Relaxed surfaces of BaThO3 (Pm-3m)

Miller indices refer to the conventional cell with roughly a = 4.5 Å. A slab's termination, or an adsorbate's site, needn't be the most stable one. Unless it was free, the lattice is the bulk crystal's, which may come from another functional.

A (110) slab (10 Ba, 30 O and 10 Th atoms), relaxed in r2SCAN with the first 26 atoms held:
50
Lattice="6.4692 0 0 0 9.1488 0 0 0 31.9729" pbc="T T F"
O 0 0 12.752
Ba 3.235 0 12.752
Th 0 2.287 12.752
O 0 4.574 12.752
Ba 3.235 4.574 12.752
Th 0 6.862 12.752
O 1.617 2.287 14.369
O 4.852 2.287 14.369
O 1.617 6.862 14.369
O 4.852 6.862 14.369
Ba 0 0 15.986
O 3.235 0 15.986
Th 3.235 2.287 15.986
Ba 0 4.574 15.986
O 3.235 4.574 15.986
Th 3.235 6.862 15.986
O 1.617 2.287 17.604
O 4.852 2.287 17.604
O 1.617 6.862 17.604
O 4.852 6.862 17.604
O 0 0 19.221
Ba 3.235 0 19.221
Th 0 2.287 19.221
O 0 4.574 19.221
Ba 3.235 4.574 19.221
Th 0 6.862 19.221
O 5.356 2.287 8.792
O 1.113 6.862 8.792
Th 3.381 2.287 9.638
Th 3.088 6.862 9.638
Ba 0 0 9.712
Ba 0 4.574 9.712
O 3.235 0 9.871
O 3.235 4.574 9.871
O 1.323 2.287 10.823
O 5.146 6.862 10.823
O 4.368 2.287 11.597
O 2.101 6.862 11.597
O 4.368 2.287 20.376
O 2.101 6.862 20.376
O 1.323 2.287 21.15
O 5.146 6.862 21.15
O 3.235 0 22.102
O 3.235 4.574 22.102
Ba 0 0 22.261
Th 3.381 2.287 22.335
Ba 0 4.574 22.261
Th 3.088 6.862 22.335
O 5.356 2.287 23.181
O 1.113 6.862 23.181

A (110) slab (5 Ba, 15 O and 5 Th atoms), relaxed in r2SCAN with the first 10 atoms held:
25
Lattice="4.5744 0 0 0 6.4692 0 0 0 30.3556" pbc="T T F"
O 2.287 1.617 12.752
O 2.287 4.852 12.752
O 0 0 14.369
Th 2.287 0 14.369
Ba 0 3.235 14.369
O 2.287 1.617 15.986
O 2.287 4.852 15.986
Ba 0 0 17.604
O 0 3.235 17.604
Th 2.287 3.235 17.604
Th 2.287 0 8.008
O 0 0 8.235
Ba 0 3.235 8.319
O 2.287 1.617 9.472
O 2.287 4.852 9.472
O 0 3.235 11.033
Th 2.287 3.235 11.208
Ba 0 0 11.396
O 2.287 1.378 18.858
O 2.287 5.091 18.858
O 0 0 20.362
Th 2.287 0 20.728
Ba 0 3.235 20.917
O 2.287 1.924 21.601
O 2.287 4.546 21.601

A (100) slab (6 Ba, 18 O and 6 Th atoms), relaxed in r2SCAN with the first 14 atoms held:
30
Lattice="4.5744 0 0 0 9.1488 0 0 0 29.5231" pbc="T T F"
Ba 0 0 12.474
O 2.287 2.287 12.474
Ba 0 4.574 12.474
O 2.287 6.862 12.474
O 2.287 0 14.762
O 0 2.287 14.762
Th 2.287 2.287 14.762
O 2.287 4.574 14.762
O 0 6.862 14.762
Th 2.287 6.862 14.762
Ba 0 0 17.049
O 2.287 2.287 17.049
Ba 0 4.574 17.049
O 2.287 6.862 17.049
O 2.287 7.744 8.16
Ba 0 8.851 8.307
O 0 2.005 9.891
Th 2.287 6.837 10.225
Th 2.287 2.27 10.282
O 0 7.181 10.33
O 2.287 4.484 10.62
O 2.287 0.084 10.657
O 2.287 4.658 18.866
O 2.287 9.058 18.904
O 0 2.606 19.193
Th 2.287 6.844 19.241
Th 2.287 2.262 19.298
O 0 6.58 19.632
Ba 0 4.277 21.216
O 2.287 3.17 21.363

A (310) slab (16 Ba, 48 O and 16 Th atoms), relaxed in r2SCAN with the first 24 atoms held:
80
Lattice="9.1488 0 0 0 14.4655 0 0 0 27.3724" pbc="T T F"
O 2.287 6.509 12.24
O 6.862 6.509 12.24
O 2.287 13.742 12.24
O 6.862 13.742 12.24
O 0 4.34 12.963
Th 2.287 4.34 12.963
O 4.574 4.34 12.963
Th 6.862 4.34 12.963
Ba 0 11.572 12.963
Ba 4.574 11.572 12.963
O 2.287 2.17 13.686
O 6.862 2.17 13.686
O 2.287 9.403 13.686
O 6.862 9.403 13.686
O 0 0 14.409
Th 2.287 0 14.409
O 4.574 0 14.409
Th 6.862 0 14.409
Ba 0 7.233 14.409
Ba 4.574 7.233 14.409
O 2.287 5.063 15.133
O 6.862 5.063 15.133
O 2.287 12.296 15.133
O 6.862 12.296 15.133
O 2.287 11.643 8.305
Th 6.862 2.872 8.829
Th 2.287 3.05 8.835
O 4.672 3.221 8.857
O 9.051 3.221 8.857
Ba 0.341 10.162 8.97
Ba 4.234 10.162 8.97
O 2.287 5.139 9.067
O 2.287 8.625 9.321
O 2.287 0.863 9.525
O 6.862 7.457 9.512
O 6.862 0.985 9.851
Th 2.287 13.048 10.017
Ba 4.624 5.849 10.137
Ba 9.099 5.849 10.137
O 6.862 10.85 10.245
Th 6.862 13.106 10.155
O 4.631 12.934 10.37
O 9.092 12.934 10.37
O 6.862 4.112 10.552
O 2.287 3.085 11.028
O 2.287 11.033 11.175
Th 6.862 8.662 11.372
O 4.592 8.961 11.455
O 9.131 8.961 11.455
Ba 0.244 1.328 11.58
Ba 4.33 1.328 11.58
Th 2.287 8.73 11.572
Ba 4.818 3.012 15.792
Ba 8.905 3.012 15.792
Th 6.862 10.075 15.8
O 0.017 9.845 15.917
O 4.557 9.845 15.917
Th 2.287 10.143 16
O 6.862 7.772 16.197
O 6.862 1.255 16.344
O 2.287 0.228 16.82
O 0.057 5.871 17.003
O 4.518 5.871 17.003
O 2.287 7.955 17.128
Th 2.287 5.699 17.217
Ba 0.05 12.956 17.235
Ba 4.525 12.956 17.235
Th 6.862 5.758 17.356
O 2.287 3.355 17.521
O 6.862 3.476 17.848
O 2.287 11.348 17.86
O 6.862 10.181 18.052
O 6.862 13.666 18.305
Ba 4.915 8.643 18.403
Ba 8.808 8.643 18.403
O 0.098 1.118 18.515
O 4.476 1.118 18.515
Th 6.862 1.29 18.537
Th 2.287 1.468 18.543
O 6.862 7.162 19.068

A (210) slab (6 Ba, 18 O and 6 Th atoms), relaxed in r2SCAN with the first 10 atoms held:
30
Lattice="4.5744 0 0 0 10.2286 0 0 0 27.0515" pbc="T T F"
Ba 0 2.046 11.991
O 2.287 7.16 11.991
O 2.287 0 13.014
O 0 5.114 13.014
Th 2.287 5.114 13.014
O 2.287 3.069 14.037
Ba 0 8.183 14.037
O 0 1.023 15.06
Th 2.287 1.023 15.06
O 2.287 6.137 15.06
Ba 0 0.121 8.417
O 0 2.773 8.727
O 2.287 5.34 8.801
O 2.287 8.445 8.89
Th 2.287 3.218 9.051
Ba 0 6.533 9.384
O 2.287 0.986 9.565
O 0 9.552 10.845
Th 2.287 9.206 10.965
O 2.287 3.477 11.229
O 2.287 9.031 15.655
Ba 0 4.506 15.844
O 0 7.201 16.745
Th 2.287 7.269 17.114
O 2.287 1.645 17.411
O 2.287 4.765 17.711
Ba 0 10.099 17.974
O 2.287 8.872 18.596
Th 2.287 3.059 18.95
O 0 2.691 19.189
